Relaxed structures from a DFT study of an O vacancy in a stack of amorphous HfO2 between TiN(001) electrodes

They can include metastable forms and reference structures, such as a clean host or a free molecule. Learned potentials proposed many of the starting structures, and made any amorphous part.

A periodic cell (Hf53N65O105Ti65), relaxed in r2SCAN:
288
Lattice="10.79 0 0 0 10.79 0 -0.3902 -0.1193 27.2244" pbc="T T T"
N 0.401 0.332 0.04
Ti 2.481 0.697 0.023
N 4.561 1.166 0.027
Ti 8.284 4.067 0.042
N 10.388 4.49 0.03
Ti 5.774 5.725 0.005
N 7.856 6.151 0.006
N 1.223 6.95 0.039
Ti 3.314 7.35 0.037
Ti 7.385 8.148 0.038
Ti 6.619 1.683 0.051
Ti 0.032 2.355 0.111
Ti 1.711 4.948 0.088
Ti 9.915 6.591 0.076
Ti 0.837 9.043 0.091
Ti 4.92 9.875 0.076
Ti 9.152 10.78 0.093
N 2.477 0.741 2.122
Ti 4.555 1.16 2.109
N 6.62 1.583 2.118
Ti 8.703 1.989 2.114
N -0.009 2.407 2.13
Ti 2.087 2.805 2.091
N 4.139 3.237 2.079
Ti 6.197 3.643 2.064
N 8.278 4.066 2.104
Ti 10.366 4.496 2.089
N 1.652 4.889 2.128
Ti 3.706 5.309 2.095
N 5.787 5.722 2.078
Ti 7.855 6.142 2.114
N 9.931 6.561 2.137
Ti 1.223 6.959 2.144
N 3.301 7.379 2.109
Ti 5.382 7.798 2.122
N 7.44 8.219 2.102
Ti 9.508 8.631 2.072
N 0.809 9.042 2.145
Ti 2.888 9.462 2.063
N 4.953 9.876 2.132
Ti 7.015 10.311 2.066
N 9.111 10.712 2.138
Ti 0.397 0.33 2.151
N 4.535 1.163 4.238
Ti 6.616 1.566 4.233
N 8.687 1.988 4.231
Ti -0.031 2.404 4.219
N 2.05 2.817 4.223
Ti 4.121 3.237 4.215
N 6.195 3.649 4.196
Ti 8.273 4.057 4.212
N 10.351 4.479 4.225
Ti 1.644 4.888 4.211
N 3.707 5.305 4.224
Ti 5.774 5.722 4.215
N 7.859 6.139 4.223
N 1.217 6.969 4.229
Ti 3.288 7.396 4.227
N 5.371 7.798 4.21
Ti 7.453 8.226 4.223
N 9.517 8.629 4.231
Ti 0.801 9.054 4.232
N 2.878 9.462 4.236
Ti 4.95 9.872 4.232
N 7.027 10.29 4.227
N 0.389 0.331 4.259
Ti 2.466 0.733 4.257
Ti 9.932 6.554 4.254
Ti 9.099 10.705 4.26
N 6.604 1.565 6.339
Ti 8.67 1.99 6.348
N 4.108 3.229 6.328
Ti 6.192 3.635 6.316
N 8.266 4.052 6.321
Ti 10.352 4.474 6.335
N 5.779 5.72 6.3
Ti 7.857 6.123 6.34
Ti 1.191 6.969 6.309
N 3.288 7.384 6.312
Ti 5.388 7.807 6.298
N 7.451 8.212 6.335
N 0.792 9.051 6.346
N 4.946 9.88 6.347
Ti 0.376 0.345 6.372
N 2.442 0.761 6.361
Ti 4.514 1.183 6.389
N -0.045 2.402 6.375
Ti 2.019 2.812 6.351
N 1.624 4.892 6.37
Ti 3.71 5.28 6.368
N 9.931 6.545 6.351
Ti 9.528 8.622 6.378
Ti 2.86 9.481 6.41
Ti 7.023 10.279 6.373
N 9.094 10.701 6.38
Ti 3.288 7.356 8.282
Ti 2.387 0.795 8.424
Ti 6.608 1.551 8.399
Ti 4.107 3.306 8.399
N 6.179 3.636 8.372
Ti 8.25 3.986 8.385
N 10.339 4.473 8.437
Ti 5.769 5.746 8.358
Ti 10.008 6.51 8.424
N 1.218 6.98 8.415
N 5.367 7.803 8.401
Ti 7.443 8.233 8.395
Ti 0.768 9.008 8.399
Ti 4.994 9.812 8.393
N 8.633 1.966 8.501
Ti -0.072 2.461 8.528
N 2.007 2.837 8.455
Ti 1.575 4.891 8.507
N 3.691 5.346 8.536
N 7.859 6.113 8.477
N 9.54 8.613 8.545
N 2.882 9.43 8.538
Ti 9.071 10.712 8.464
N 0.368 0.347 8.566
N 4.496 1.188 8.552
N 7.011 10.249 8.554
O 8.223 4.039 10.438
O 5.777 5.762 10.416
O 10.406 2.3 10.511
O 7.681 8.137 10.481
O 0.797 9.215 10.503
O 2.483 0.585 10.625
O 6.572 1.301 10.57
O 4.117 3.356 10.59
O 1.719 5.189 10.59
Hf 7.739 5.967 10.634
O 9.873 6.487 10.591
O 4.836 10.054 10.646
Hf 4.483 1.428 10.718
Hf 3.813 5.355 10.739
Hf 2.878 9.261 10.659
O 9.038 10.64 10.672
Hf 0.339 0.584 11.172
O 3.465 7.399 11.158
Hf 9.752 8.505 11.169
Hf 8.335 2.222 11.262
Hf 6.813 9.868 11.273
Hf 0.554 5.562 12.177
O 5.744 8.456 12.55
O 7.21 3.045 12.735
O 7.662 6.1 12.687
O 8.361 9.016 12.655
O -0.089 9.937 12.731
O 1.278 1.383 12.781
O 4.19 1.645 12.797
O 9.57 1.559 12.828
O 4.222 5.421 12.832
O 10.508 7.405 12.777
O 2.599 9.286 12.821
O 6.984 0.262 12.934
O 9.998 4.304 12.959
O 1.876 3.993 13.088
Hf 4 7.503 13.301
O 1.857 6.601 13.532
Hf 3.783 3.616 13.741
Hf 2.776 0.463 13.756
Hf 7.226 7.749 13.823
Hf 7.759 4.457 13.907
Hf 8.98 10.664 13.856
Hf 0.342 2.835 13.984
Hf 0.877 8.527 14.043
Hf 6.036 0.745 14.714
O 5.496 7.177 14.701
O 4.398 10.263 14.672
O 2.385 2.181 14.862
O 7.419 9.399 15.008
O 6.186 4.667 15.074
O 7.95 1.177 15.175
O 4.931 2.332 15.172
O 2.93 7.898 15.166
O 10.086 9.444 15.154
O 1.802 10.171 15.223
O 8.922 3.756 15.389
O 0.543 4.598 15.395
O 8.147 6.455 15.367
O -0.187 1.435 15.468
O 3.406 4.511 15.526
Hf 2.003 5.974 15.583
O 0.301 7.088 16.049
Hf 9.713 5.403 16.447
Hf 6.155 6.154 16.416
Hf 3.745 9.453 16.476
Hf 3.442 2.598 16.643
Hf 0.34 10.502 16.633
Hf 8.964 2.201 16.732
O 5.955 10.654 16.68
Hf 7.731 9.555 16.991
O 4.754 7.778 17.12
O 3.264 0.672 17.198
O 9.179 0.218 17.27
O 7.241 2.367 17.636
O 2.184 6.288 17.644
O 10.154 3.647 17.659
O 7.618 5.189 17.732
O 1.904 9.266 17.745
O 7.171 7.759 17.84
O 4.981 5.204 17.86
O 2.265 3.542 18.024
O 10.127 9.028 17.992
O 0.885 1.006 18.137
O 4.837 2.57 18.069
O 9.97 6.273 18.329
Hf 0.738 7.58 18.34
Hf 5.713 0.803 18.647
O 4.357 9.819 18.569
Hf 6.354 3.809 18.741
O 7.327 10.377 18.797
Hf 3.237 5.162 18.976
Hf 0.548 2.836 19.137
Hf 5.269 8.025 19.087
Hf 2.501 0.055 19.16
O 9.534 1.671 19.391
Hf 8.237 6.492 19.425
Hf 9.42 10.406 19.465
O 3.699 7.021 19.946
O 6.64 2.038 20.044
O 6.3 6.531 20.088
O 8.503 8.453 20.122
O 4.244 0.996 20.227
O 4.612 4.185 20.285
O 1.065 7.056 20.295
O 1.977 4.335 20.425
O 7.532 4.385 20.366
O 0.443 10.251 20.356
O 1.791 1.666 20.505
O 10.256 3.638 20.693
O 5.758 9.268 20.676
O 2.854 9.628 20.804
Hf 8.406 2.504 20.889
O 9.294 6.248 21.181
O 8.546 0.115 21.265
Hf 3.337 2.852 21.489
Hf 0.346 5.315 21.478
Hf 5.744 5.318 21.717
Hf 2.628 7.657 21.711
Hf 7.571 9.239 21.733
Hf 4.517 10.413 21.842
Hf 1.213 0.179 22.071
O 3.115 0.989 22.615
O 4.129 6.202 22.624
O 6.573 7.247 22.642
O 4.954 3.527 22.739
O 8.252 2.311 22.829
O 1.646 6.241 22.777
O 4.003 8.715 22.921
O 1.52 9.206 22.937
O 2.186 3.558 22.984
O 8.905 8.376 23.034
O 6.244 10.349 22.975
O 10.042 4.913 23.136
Hf 8.5 6.313 23.055
O 7.074 4.851 23.162
O 0.147 1.284 23.435
Hf 3.03 5.227 24.225
Hf 5.188 7.566 24.264
Hf 9.119 1.75 24.433
Hf 6.011 3.615 24.585
Hf 1.72 2.405 24.741
Hf 2.4 9.268 24.854
O 6.312 1.633 25.039
O 5.153 5.581 24.971
O 9.239 6.536 25.01
O 3.095 7.23 25.007
Hf 9.282 8.618 25.044
O 8.59 10.616 25.021
O 3.679 3.333 25.099
O 6.97 8.316 25.099
Hf 6.417 10.429 25.051
O 2.174 0.495 25.156
O 8.159 3.644 25.155
O 1.299 4.633 25.182
Hf 10.05 4.583 25.16
O 0.425 8.891 25.246
O 4.577 9.541 25.171
N 5.834 3.574 27.002
N 1.685 2.651 27.055
N 2.498 9.298 27.105
N 8.352 1.87 27.204
Ti 3.752 3.101 27.171
N 3.33 5.194 27.211
N 4.987 7.662 27.198
N 9.108 8.551 27.174
N 6.627 10.221 27.178

A periodic cell (Hf53N65O105Ti65), relaxed in r2SCAN:
288
Lattice="10.79 0 0 0 10.79 0 -0.3902 -0.1193 27.2244" pbc="T T T"
N 0.334 0.296 0.049
Ti 2.417 0.696 0.036
N 4.492 1.145 0.049
Ti 1.628 4.914 0.041
Ti 5.712 5.705 0.021
N 7.787 6.132 0.042
N 1.161 6.921 0.028
Ti 3.254 7.325 0.047
Ti 6.552 1.662 0.063
N 8.641 1.971 0.055
Ti 10.718 2.289 0.069
Ti 8.184 4.046 0.051
Ti 9.865 6.519 0.061
Ti 7.331 8.123 0.06
Ti 0.765 9.018 0.099
Ti 4.88 9.865 0.075
Ti 9.081 10.762 0.102
N 2.413 0.721 2.127
Ti 4.486 1.139 2.123
N 6.555 1.563 2.133
Ti 8.641 1.972 2.142
N 10.716 2.382 2.12
Ti 2.012 2.785 2.082
N 4.07 3.217 2.085
Ti 6.135 3.624 2.088
N 8.214 4.046 2.12
Ti 10.304 4.46 2.073
N 1.585 4.863 2.102
Ti 3.637 5.289 2.083
N 5.722 5.703 2.088
Ti 7.797 6.124 2.134
N 9.874 6.531 2.131
Ti 1.161 6.93 2.138
N 3.24 7.357 2.109
Ti 5.324 7.778 2.127
N 7.382 8.198 2.117
Ti 9.454 8.601 2.079
Ti 2.828 9.437 2.055
N 4.893 9.855 2.137
Ti 6.957 10.292 2.068
N 9.05 10.692 2.144
Ti 0.337 0.313 2.154
N 0.75 9.018 2.151
N 4.479 1.143 4.244
Ti 6.559 1.543 4.25
N 8.632 1.967 4.244
Ti 10.706 2.385 4.226
N 1.992 2.797 4.218
Ti 4.063 3.221 4.212
N 6.138 3.63 4.209
Ti 8.217 4.04 4.222
N 10.295 4.457 4.218
Ti 1.588 4.868 4.202
N 3.649 5.286 4.219
Ti 5.713 5.704 4.216
N 7.805 6.119 4.231
N 1.163 6.947 4.225
Ti 3.233 7.375 4.222
N 5.316 7.78 4.214
Ti 7.397 8.21 4.235
N 9.464 8.609 4.241
Ti 0.747 9.033 4.238
N 2.824 9.442 4.236
Ti 4.896 9.851 4.24
N 6.972 10.27 4.234
N 0.334 0.311 4.261
Ti 2.41 0.713 4.26
Ti 9.882 6.535 4.253
Ti 9.045 10.682 4.268
N 6.556 1.548 6.346
Ti 1.971 2.795 6.348
N 4.058 3.213 6.326
Ti 6.138 3.618 6.319
N 8.218 4.035 6.33
Ti 10.307 4.459 6.335
N 5.729 5.704 6.301
Ti 7.811 6.108 6.341
Ti 1.143 6.952 6.307
N 3.24 7.367 6.311
Ti 5.338 7.79 6.299
N 7.403 8.194 6.339
N 0.745 9.033 6.349
N 4.898 9.862 6.349
Ti 0.328 0.326 6.373
N 2.394 0.744 6.362
Ti 4.465 1.165 6.388
Ti 8.624 1.973 6.351
N 10.697 2.386 6.376
N 1.575 4.875 6.363
Ti 3.658 5.263 6.371
N 9.883 6.528 6.351
Ti 9.482 8.602 6.385
Ti 2.813 9.462 6.414
Ti 6.974 10.261 6.387
N 9.046 10.683 6.387
Ti 3.243 7.341 8.285
Ti 2.34 0.779 8.423
Ti 6.568 1.534 8.4
Ti 4.059 3.29 8.396
N 6.136 3.621 8.374
Ti 8.208 3.97 8.388
N 10.296 4.457 8.434
Ti 5.725 5.731 8.356
Ti 9.969 6.496 8.421
N 1.175 6.966 8.415
N 5.322 7.787 8.402
Ti 7.397 8.221 8.396
Ti 0.73 8.997 8.4
Ti 4.948 9.794 8.395
N 4.454 1.172 8.546
N 8.591 1.952 8.52
Ti -0.11 2.445 8.521
N 1.965 2.821 8.455
Ti 1.534 4.875 8.499
N 3.649 5.33 8.528
N 7.818 6.099 8.475
N 2.839 9.416 8.539
Ti 9.035 10.697 8.465
N 0.327 0.329 8.562
N 9.502 8.599 8.556
N 6.97 10.234 8.573
O 8.195 4.033 10.444
O 5.744 5.748 10.414
O 10.392 2.285 10.511
O 7.645 8.13 10.479
O 0.762 9.218 10.522
O 2.445 0.575 10.625
O 6.54 1.291 10.579
O 4.079 3.342 10.591
O 1.684 5.179 10.578
Hf 7.703 5.965 10.62
O 9.844 6.477 10.592
O 4.803 10.044 10.638
Hf 4.448 1.414 10.704
Hf 3.78 5.338 10.721
Hf 2.846 9.252 10.661
O 9.009 10.635 10.695
O 3.431 7.382 11.135
Hf 0.31 0.574 11.201
Hf 8.323 2.208 11.241
Hf 9.727 8.485 11.161
Hf 6.785 9.872 11.256
Hf 0.548 5.575 12.17
O 5.713 8.465 12.533
O 8.338 8.999 12.64
O 7.23 3.032 12.742
O 7.646 6.117 12.679
O 1.284 1.367 12.793
O 4.169 1.633 12.774
O 9.587 1.554 12.812
O 4.223 5.408 12.809
O 10.503 7.402 12.773
O 2.636 9.271 12.825
O -0.105 9.915 12.796
O 6.974 0.254 12.947
O 10.008 4.316 12.966
O 1.884 3.996 13.063
Hf 3.977 7.489 13.27
O 1.874 6.599 13.527
Hf 2.789 0.432 13.741
Hf 3.794 3.594 13.698
Hf 7.191 7.772 13.809
Hf 8.963 10.649 13.805
Hf 7.779 4.476 13.868
Hf 0.388 2.851 13.958
Hf 0.83 8.463 14.131
O 5.47 7.172 14.683
O 4.425 10.287 14.728
Hf 6.097 0.723 14.773
O 2.448 2.189 14.836
O 7.376 9.398 15.016
O 5.005 2.347 15.141
O 6.247 4.701 15.086
O 8.044 1.17 15.17
O 2.937 7.894 15.176
O 1.749 10.149 15.177
O 9.94 9.572 15.311
O 8.951 3.861 15.376
O 0.577 4.623 15.432
O 8.171 6.538 15.36
O -0.088 1.54 15.498
O 3.44 4.519 15.485
Hf 2.042 5.976 15.599
O 0.292 7.16 15.801
Hf 9.743 5.506 16.406
Hf 6.203 6.204 16.389
Hf 3.752 9.414 16.456
Hf 3.535 2.607 16.61
O 6.192 -0.037 16.737
Hf 9.03 2.286 16.652
Hf 0.409 10.628 16.653
Hf 8.009 9.625 16.94
O 3.273 0.665 17.083
O 4.793 7.767 17.122
O 9.334 0.413 17.411
O 7.356 2.416 17.671
O 10.193 3.636 17.7
O 7.675 5.266 17.7
O 2.106 6.362 17.67
O 1.972 9.294 17.722
O 5.015 5.197 17.804
O 7.26 7.875 17.846
O 4.935 2.514 18.04
O 2.369 3.595 17.995
O 10.138 9.104 17.997
O 1.012 1.095 18.138
O 10.048 6.402 18.272
Hf 0.797 7.727 18.508
O 4.477 9.884 18.495
Hf 5.944 0.824 18.68
Hf 6.393 3.853 18.684
O 7.562 10.416 18.853
Hf 3.29 5.232 18.951
Hf 2.661 0.11 19.078
Hf 0.678 2.889 19.125
Hf 5.383 8.104 19.055
Hf 8.311 6.525 19.41
Hf 9.525 10.389 19.598
O 9.73 1.609 19.793
O 3.791 7.06 19.927
O 6.819 2.127 20.075
O 6.378 6.641 20.091
O 0.701 10.084 20.141
O 4.424 1.016 20.203
O 4.693 4.227 20.229
O 7.612 4.553 20.239
O 8.645 8.49 20.193
O 1.941 1.654 20.445
O 2.062 4.376 20.405
O 1.145 7.103 20.381
O 10.336 3.834 20.547
O 5.948 9.352 20.615
O 3.04 9.662 20.779
Hf 8.528 2.817 20.866
O 9.361 6.26 21.198
Hf 3.434 2.862 21.491
Hf 0.441 5.371 21.503
Hf 5.755 5.377 21.681
Hf 2.781 7.655 21.764
Hf 7.653 9.066 21.848
Hf 4.71 10.45 21.819
O 9.06 10.633 21.799
Hf 1.493 0.021 21.875
O 3.284 0.971 22.568
O 6.655 7.243 22.643
O 4.985 3.506 22.694
O 4.168 6.177 22.654
O 8.393 2.376 22.772
O 1.715 6.252 22.822
O 4.265 8.675 22.784
O 1.703 9.134 22.927
O 2.228 3.559 22.953
O 7.092 4.787 23.02
O 6.438 10.383 22.959
O 10.082 4.802 23.106
Hf 8.555 6.196 23.079
O 8.994 8.209 23.106
O 0.51 1.216 23.16
Hf 9.393 0.995 23.601
Hf 2.961 5.233 24.292
Hf 5.177 7.552 24.299
Hf 5.943 3.591 24.598
Hf 1.742 2.389 24.693
O 5.138 5.556 24.983
O 3.093 7.253 24.986
Hf 2.332 9.27 24.967
O 8.563 10.509 24.963
O 6.122 1.609 25.066
O 3.64 3.321 25.097
Hf 9.867 4.27 25.09
O 1.205 4.573 25.149
O 9.27 6.382 25.053
O 6.947 8.272 25.118
Hf 9.22 8.464 25.12
O 4.551 9.533 25.13
Hf 6.397 10.44 25.072
O 2.147 0.494 25.17
O 7.885 3.861 25.232
O 0.35 8.916 25.219
N 1.619 2.623 27.052
N 5.743 3.552 27.061
N 2.442 9.285 27.134
Ti 3.685 3.085 27.196
N 9.918 4.314 27.197
N 3.256 5.174 27.175
N 4.931 7.646 27.197
N 9.05 8.506 27.221
N 6.576 10.2 27.182

A periodic cell (Hf53N65O105Ti65), relaxed in r2SCAN:
288
Lattice="10.79 0 0 0 10.79 0 -0.3902 -0.1193 27.2244" pbc="T T T"
Ti 2.454 0.657 0.015
N 4.499 1.199 0.007
N 10.35 4.523 0.039
Ti 5.72 5.743 0.038
N 7.804 6.175 0.043
N 5.336 7.799 0.013
N 0.375 0.352 0.074
Ti 6.562 1.662 0.086
Ti 10.705 2.376 0.067
Ti 8.216 4.123 0.074
Ti 1.651 5.074 0.095
Ti 9.871 6.608 0.114
N 1.185 6.988 0.068
Ti 3.297 7.383 0.059
Ti 7.331 8.159 0.068
Ti 0.795 9.059 0.112
Ti 4.87 9.895 0.093
Ti 9.137 10.752 0.122
N 2.435 0.768 2.13
Ti 4.496 1.185 2.113
N 6.581 1.6 2.134
Ti 8.681 1.997 2.13
N 10.743 2.427 2.139
N 4.087 3.252 2.083
Ti 6.137 3.66 2.1
N 8.238 4.08 2.126
Ti 10.337 4.505 2.117
N 1.611 4.916 2.139
Ti 3.665 5.312 2.103
N 5.743 5.735 2.106
Ti 7.813 6.171 2.15
N 3.263 7.399 2.13
N 7.401 8.236 2.134
Ti 9.46 8.654 2.1
Ti 2.855 9.497 2.079
N 4.912 9.896 2.15
Ti 6.969 10.312 2.091
Ti 0.369 0.369 2.171
Ti 2.033 2.835 2.191
N 9.896 6.576 2.157
Ti 1.181 6.977 2.182
Ti 5.354 7.81 2.155
N 0.773 9.065 2.164
N 9.073 10.731 2.16
N 4.502 1.175 4.247
Ti 6.581 1.579 4.24
N 8.652 1.999 4.245
Ti 10.714 2.42 4.232
N 2.014 2.834 4.24
Ti 4.098 3.25 4.228
N 6.162 3.663 4.215
Ti 8.234 4.071 4.226
N 10.313 4.493 4.239
Ti 1.611 4.918 4.227
N 3.673 5.321 4.237
Ti 5.735 5.737 4.233
N 7.824 6.155 4.245
Ti 3.254 7.414 4.246
N 5.338 7.814 4.231
Ti 7.419 8.241 4.244
N 2.846 9.475 4.249
N 6.992 10.301 4.242
N 0.355 0.346 4.274
Ti 2.437 0.74 4.266
Ti 9.897 6.569 4.259
N 1.183 6.989 4.252
N 9.481 8.645 4.253
Ti 0.769 9.068 4.256
Ti 4.914 9.89 4.253
Ti 9.066 10.717 4.269
N 6.577 1.575 6.346
Ti 1.99 2.823 6.344
N 4.08 3.243 6.343
Ti 6.164 3.643 6.327
N 8.237 4.062 6.332
Ti 10.323 4.484 6.345
N 5.748 5.73 6.315
Ti 1.167 6.983 6.326
N 3.259 7.397 6.328
Ti 5.352 7.821 6.313
Ti 0.343 0.356 6.382
N 2.413 0.769 6.376
Ti 4.489 1.192 6.404
Ti 8.64 2 6.364
N -0.076 2.413 6.394
N 1.595 4.905 6.384
Ti 3.682 5.297 6.386
Ti 7.825 6.133 6.353
N 9.903 6.555 6.365
N 7.422 8.223 6.351
Ti 9.504 8.632 6.394
N 0.765 9.062 6.359
Ti 2.829 9.487 6.426
N 4.916 9.891 6.36
Ti 6.997 10.293 6.385
N 9.066 10.713 6.393
Ti 3.266 7.365 8.308
Ti 2.362 0.804 8.436
Ti 6.579 1.558 8.409
Ti 4.088 3.308 8.408
N 6.153 3.643 8.38
Ti 8.228 3.995 8.393
N 10.317 4.481 8.442
Ti 5.744 5.755 8.368
Ti 9.985 6.523 8.438
N 1.193 6.988 8.428
N 5.344 7.811 8.415
Ti 7.416 8.24 8.407
Ti 0.746 9.025 8.408
Ti 4.966 9.824 8.402
N 8.61 1.974 8.516
Ti -0.093 2.466 8.542
N 1.983 2.843 8.452
Ti 1.549 4.899 8.516
N 3.668 5.347 8.538
N 7.837 6.121 8.48
N 2.858 9.442 8.545
Ti 9.049 10.716 8.477
N 0.344 0.355 8.569
N 4.47 1.194 8.553
N 9.517 8.622 8.557
N 6.986 10.255 8.564
O 8.214 4.045 10.439
O 5.762 5.76 10.419
O 10.407 2.304 10.51
O 7.662 8.137 10.477
O 0.778 9.231 10.512
O 2.461 0.592 10.621
O 6.553 1.302 10.571
O 4.099 3.353 10.582
O 1.703 5.182 10.58
Hf 7.724 5.971 10.633
O 9.856 6.489 10.584
O 4.816 10.055 10.644
Hf 4.466 1.425 10.722
Hf 3.799 5.349 10.738
Hf 2.858 9.264 10.675
O 9.017 10.647 10.68
O 3.445 7.391 11.111
Hf 0.32 0.583 11.2
Hf 8.332 2.215 11.242
Hf 9.743 8.499 11.17
Hf 6.794 9.866 11.272
Hf 0.565 5.562 12.18
O 5.73 8.446 12.533
O 8.345 8.998 12.639
O 7.229 3.036 12.723
O 7.667 6.096 12.681
O 1.286 1.367 12.79
O 4.171 1.644 12.774
O 9.587 1.552 12.799
O 4.232 5.414 12.813
O 10.508 7.393 12.766
O 2.625 9.269 12.812
O -0.105 9.916 12.755
O 6.977 0.252 12.934
O 10.015 4.308 12.964
O 1.895 3.987 13.066
Hf 3.99 7.493 13.287
O 1.885 6.591 13.516
Hf 3.801 3.599 13.719
Hf 2.788 0.436 13.752
Hf 7.207 7.74 13.813
Hf 8.971 10.654 13.814
Hf 7.788 4.451 13.883
Hf 0.382 2.842 13.977
Hf 0.832 8.463 14.113
O 5.489 7.155 14.691
O 4.417 10.251 14.667
Hf 6.081 0.71 14.758
O 2.429 2.18 14.847
O 7.395 9.389 14.982
O 4.983 2.324 15.141
O 6.234 4.662 15.066
O 8.01 1.176 15.156
O 2.953 7.883 15.164
O 9.994 9.494 15.212
O 1.767 10.14 15.172
O 8.962 3.797 15.374
O 0.593 4.593 15.409
O 8.168 6.483 15.366
O -0.129 1.478 15.464
O 3.446 4.51 15.499
Hf 2.046 5.973 15.594
O 0.303 7.123 15.813
Hf 9.761 5.441 16.412
Hf 6.194 6.141 16.411
Hf 3.799 9.408 16.45
Hf 3.517 2.586 16.623
Hf 0.386 10.554 16.62
Hf 9.02 2.237 16.691
O 6.068 10.638 16.672
Hf 7.94 9.499 16.922
O 3.315 0.636 17.103
O 4.776 7.716 17.117
O 9.265 0.297 17.305
O 7.318 2.342 17.646
O 10.194 3.657 17.666
O 7.667 5.171 17.736
O 2.103 6.325 17.662
O 1.949 9.262 17.701
O 5.018 5.148 17.829
O 7.225 7.749 17.805
O 10.103 9.018 17.91
O 4.916 2.501 18.046
O 2.342 3.562 17.979
O 0.989 1.055 18.073
O 10.033 6.34 18.276
Hf 0.77 7.681 18.475
O 4.434 9.803 18.508
Hf 5.856 0.76 18.629
Hf 6.409 3.775 18.74
O 7.45 10.298 18.734
Hf 3.272 5.181 18.934
Hf 2.607 0.06 19.064
Hf 0.618 2.853 19.127
Hf 5.359 8.029 19.054
Hf 8.302 6.459 19.42
Hf 9.46 10.405 19.45
O 9.684 1.638 19.493
O 3.761 7.018 19.917
O 6.761 1.992 20.045
O 6.356 6.52 20.054
O 8.593 8.407 20.128
O 0.574 10.084 20.138
O 4.358 0.964 20.165
O 4.642 4.167 20.246
O 1.911 1.625 20.402
O 2 4.336 20.364
O 7.563 4.362 20.382
O 1.103 7.059 20.36
O 5.884 9.294 20.612
O 10.304 3.657 20.687
O 2.963 9.62 20.758
Hf 8.502 2.482 20.949
O 9.336 6.208 21.192
O 8.626 0.071 21.262
Hf 3.396 2.825 21.443
Hf 0.4 5.297 21.495
Hf 5.786 5.303 21.671
Hf 2.718 7.621 21.725
Hf 7.647 9.206 21.732
Hf 4.629 10.413 21.79
Hf 1.383 0.027 21.873
O 3.261 0.979 22.559
O 4.173 6.158 22.626
O 6.621 7.225 22.613
O 4.997 3.481 22.688
O 1.692 6.221 22.796
O 4.154 8.671 22.805
O 8.304 2.254 22.879
O 2.246 3.606 22.912
O 1.63 9.112 22.919
O 0.533 1.305 23.013
O 6.318 10.325 22.983
O 7.061 4.837 23.147
Hf 8.517 6.276 23.063
O 8.943 8.327 23.055
O 10.075 4.891 23.159
Hf 2.994 5.213 24.249
Hf 5.179 7.541 24.209
Hf 1.596 2.257 24.444
Hf 5.878 3.652 24.563
Hf 8.593 1.823 24.734
Hf 2.337 9.254 24.888
O 6.365 1.634 25.045
O 5.144 5.584 24.99
O 9.218 6.504 25.04
O 3.099 7.239 24.98
O 3.716 3.329 25.08
O 6.924 8.297 25.108
Hf 9.233 8.598 25.065
O 4.517 9.517 25.147
Hf 6.343 10.364 25.068
O 8.506 10.563 25.066
O 2.152 0.475 25.155
N -0.335 2.472 25.226
O 7.984 3.786 25.221
Hf 10.06 4.509 25.152
O 1.305 4.645 25.226
O 0.372 8.9 25.252
N 5.786 3.582 27.066
N 2.454 9.31 27.131
N 8.302 1.874 27.197
Ti 3.812 3.141 27.155
N 3.277 5.197 27.207
N 9.064 8.549 27.199
N 6.58 10.216 27.198
